Relaxed structures: F-43m ScPdSb(110) on R-3m RbLaSe2(10-14)

3 cells of ScPdSb(110) on 2 of RbLaSe2(10-14), with [1-10] along [1-210]; the film is strained by −0.7% and −0.9% in the plane and +0.7% along its normal. The learned potential PET-MAD placed the film on the substrate, for up to three pairs of terminations. DFT then relaxed up to 6 Å on each side of the interface, with the rest of the substrate held and the rest of the film rigid, and the same atoms of each slab alone.

The interface (12 La, 30 Pd, 12 Rb, 30 Sb, 30 Sc and 24 Se atoms), relaxed in r2SCAN+rVV10:
138
Lattice="4.4428 0 0 0 18.8159 0 0 0 53.76" pbc="T T F"
Se 0 1.649 7.073
Se 0 11.057 7.073
Rb 2.224 8.343 7.152
Rb 2.224 17.751 7.152
La 2.22 3.541 7.453
Se 4.439 5.635 7.46
La 2.22 12.949 7.453
Se 4.439 15.043 7.46
Se 2.219 3.689 10.357
La 4.44 5.773 10.448
Se 2.219 13.097 10.357
La 4.44 15.181 10.448
Rb 4.442 1.017 10.458
Rb 4.442 10.425 10.458
Se 2.215 7.802 10.646
Se 2.215 17.21 10.646
Se 0 5.765 13.488
Se 0 15.173 13.488
Rb 2.221 3.114 13.683
La 2.221 7.818 13.683
Rb 2.221 12.522 13.683
La 2.221 17.226 13.683
Se 0 0.463 13.878
Se 0 9.87 13.878
Se 2.221 7.863 16.713
Se 2.221 17.271 16.713
La 0 0.508 16.908
Rb 0 5.212 16.908
La 0 9.916 16.908
Rb 0 14.62 16.908
Se 2.221 2.561 17.103
Se 2.221 11.969 17.103
Se 0.002 9.901 19.863
Se 0.001 0.537 20.001
La 2.223 11.973 19.995
Rb 2.223 7.295 20.184
Rb 2.223 16.632 20.193
La 2.223 2.575 20.283
Se 0.002 14.038 20.317
Se 0.001 4.6 20.658
Se 2.224 11.752 22.822
Rb 0.002 9.465 23.3
La 0.003 13.59 23.299
Se 2.224 2.508 23.445
Rb 0.006 18.375 23.372
Se 2.222 7.047 23.635
La 0.003 4.778 23.743
Se 2.224 15.557 23.66
Sc 2.228 2.121 26.202
Sb 2.226 11.393 26.195
Sc 2.226 14.794 26.23
Sc 2.23 8.225 26.269
Pd 0.005 13.06 26.305
Sb 2.23 5.095 26.39
Pd 0.009 6.692 26.449
Sb 2.228 17.871 26.433
Pd 0.006 0.61 26.504
Sb 0.006 8.381 28.528
Sc 0.006 11.504 28.483
Sb 0.006 14.641 28.492
Sb 0.007 2.146 28.598
Sc 0.008 5.219 28.596
Pd 2.227 9.893 28.561
Pd 2.228 16.164 28.622
Sc 0.006 17.781 28.579
Pd 2.229 3.637 28.653
Pd 0.007 0.524 30.82
Sc 2.228 2.069 30.826
Sb 2.228 5.229 30.832
Pd 0.007 6.817 30.8
Sc 2.228 8.365 30.797
Sb 2.228 11.482 30.781
Pd 0.007 13.064 30.778
Sc 2.228 14.619 30.797
Sb 2.228 17.758 30.824
Sb 0.007 2.084 33.051
Pd 2.229 3.661 33.051
Sc 0.006 5.231 33.051
Sb 0.007 8.356 33.051
Pd 2.229 9.933 33.051
Sc 0.006 11.503 33.051
Sb 0.007 14.628 33.051
Pd 2.229 16.205 33.051
Sc 0.006 17.775 33.051
Pd 0.008 0.525 35.304
Sc 2.228 2.095 35.304
Sb 2.228 5.22 35.304
Pd 0.008 6.797 35.304
Sc 2.228 8.367 35.304
Sb 2.228 11.492 35.304
Pd 0.008 13.069 35.304
Sc 2.228 14.639 35.304
Sb 2.228 17.764 35.304
Sb 0.007 2.084 37.556
Pd 2.229 3.661 37.556
Sc 0.006 5.231 37.556
Sb 0.007 8.356 37.556
Pd 2.229 9.933 37.556
Sc 0.006 11.503 37.556
Sb 0.007 14.628 37.556
Pd 2.229 16.205 37.556
Sc 0.006 17.775 37.556
Pd 0.008 0.525 39.809
Sc 2.228 2.095 39.809
Sb 2.228 5.22 39.809
Pd 0.008 6.797 39.809
Sc 2.228 8.367 39.809
Sb 2.228 11.492 39.809
Pd 0.008 13.069 39.809
Sc 2.228 14.639 39.809
Sb 2.228 17.764 39.809
Sb 0.007 2.084 42.062
Pd 2.229 3.661 42.061
Sc 0.006 5.231 42.061
Sb 0.007 8.356 42.062
Pd 2.229 9.933 42.061
Sc 0.006 11.503 42.061
Sb 0.007 14.628 42.062
Pd 2.229 16.205 42.061
Sc 0.006 17.775 42.061
Pd 0.01 0.522 44.277
Sc 2.232 2.081 44.342
Sb 2.23 5.224 44.313
Pd 0.01 6.794 44.277
Sc 2.232 8.353 44.342
Sb 2.23 11.496 44.313
Pd 0.01 13.066 44.277
Sc 2.232 14.625 44.342
Sb 2.23 17.768 44.313
Pd 2.233 3.574 46.45
Sc 0.01 5.175 46.44
Pd 2.233 9.846 46.45
Sc 0.01 11.447 46.44
Pd 2.233 16.118 46.45
Sc 0.01 17.719 46.44
Sb 0.009 1.966 46.722
Sb 0.009 8.238 46.722
Sb 0.009 14.51 46.722

The strained slab of F-43m ScPdSb(110) alone (30 Pd, 30 Sb and 30 Sc atoms), relaxed in r2SCAN+rVV10:
90
Lattice="4.4428 0 0 0 18.8159 0 0 0 33.6" pbc="T T F"
Sb 2.23 5.02 6.523
Sb 2.23 11.292 6.523
Sb 2.23 17.564 6.523
Pd 0.008 0.392 6.817
Sc 2.23 1.952 6.786
Pd 0.008 6.664 6.817
Sc 2.23 8.224 6.786
Pd 0.008 12.936 6.817
Sc 2.23 14.496 6.786
Sb 0.009 2.023 8.921
Sc 0.009 5.147 8.885
Sb 0.009 8.295 8.921
Sc 0.009 11.419 8.885
Sb 0.009 14.567 8.921
Sc 0.009 17.691 8.885
Pd 2.23 3.553 8.954
Pd 2.23 9.825 8.954
Pd 2.23 16.097 8.954
Pd 0.008 0.455 11.165
Sc 2.23 2.012 11.175
Sb 2.23 5.147 11.164
Pd 0.008 6.727 11.165
Sc 2.23 8.284 11.175
Sb 2.23 11.419 11.164
Pd 0.008 12.999 11.165
Sc 2.23 14.556 11.175
Sb 2.23 17.691 11.164
Sb 0.008 2.014 13.413
Pd 2.231 3.591 13.412
Sc 0.008 5.162 13.413
Sb 0.008 8.286 13.413
Pd 2.231 9.864 13.412
Sc 0.008 11.433 13.413
Sb 0.008 14.558 13.413
Pd 2.231 16.135 13.412
Sc 0.008 17.705 13.413
Pd 0.009 0.456 15.665
Sc 2.229 2.026 15.665
Sb 2.229 5.15 15.665
Pd 0.009 6.728 15.665
Sc 2.229 8.297 15.665
Sb 2.229 11.422 15.665
Pd 0.009 12.999 15.665
Sc 2.229 14.569 15.665
Sb 2.229 17.694 15.665
Sb 0.008 2.014 17.918
Pd 2.231 3.591 17.917
Sc 0.008 5.162 17.918
Sb 0.008 8.286 17.918
Pd 2.231 9.864 17.917
Sc 0.008 11.433 17.918
Sb 0.008 14.558 17.918
Pd 2.231 16.135 17.917
Sc 0.008 17.705 17.918
Pd 0.009 0.456 20.17
Sc 2.229 2.026 20.17
Sb 2.229 5.15 20.17
Pd 0.009 6.728 20.17
Sc 2.229 8.297 20.17
Sb 2.229 11.422 20.17
Pd 0.009 12.999 20.17
Sc 2.229 14.569 20.17
Sb 2.229 17.694 20.17
Sb 0.008 2.014 22.423
Pd 2.231 3.591 22.422
Sc 0.008 5.162 22.423
Sb 0.008 8.286 22.423
Pd 2.231 9.864 22.422
Sc 0.008 11.433 22.423
Sb 0.008 14.558 22.423
Pd 2.231 16.135 22.422
Sc 0.008 17.705 22.423
Pd 0.011 0.452 24.638
Pd 0.011 6.724 24.638
Pd 0.011 12.996 24.638
Sc 2.233 2.012 24.704
Sb 2.231 5.155 24.675
Sc 2.233 8.284 24.704
Sb 2.231 11.427 24.675
Sc 2.233 14.556 24.704
Sb 2.231 17.699 24.675
Pd 2.234 3.504 26.811
Sc 0.011 5.106 26.801
Pd 2.234 9.776 26.811
Sc 0.011 11.378 26.801
Pd 2.234 16.048 26.811
Sc 0.011 17.65 26.801
Sb 0.011 1.897 27.084
Sb 0.011 8.169 27.084
Sb 0.011 14.441 27.084
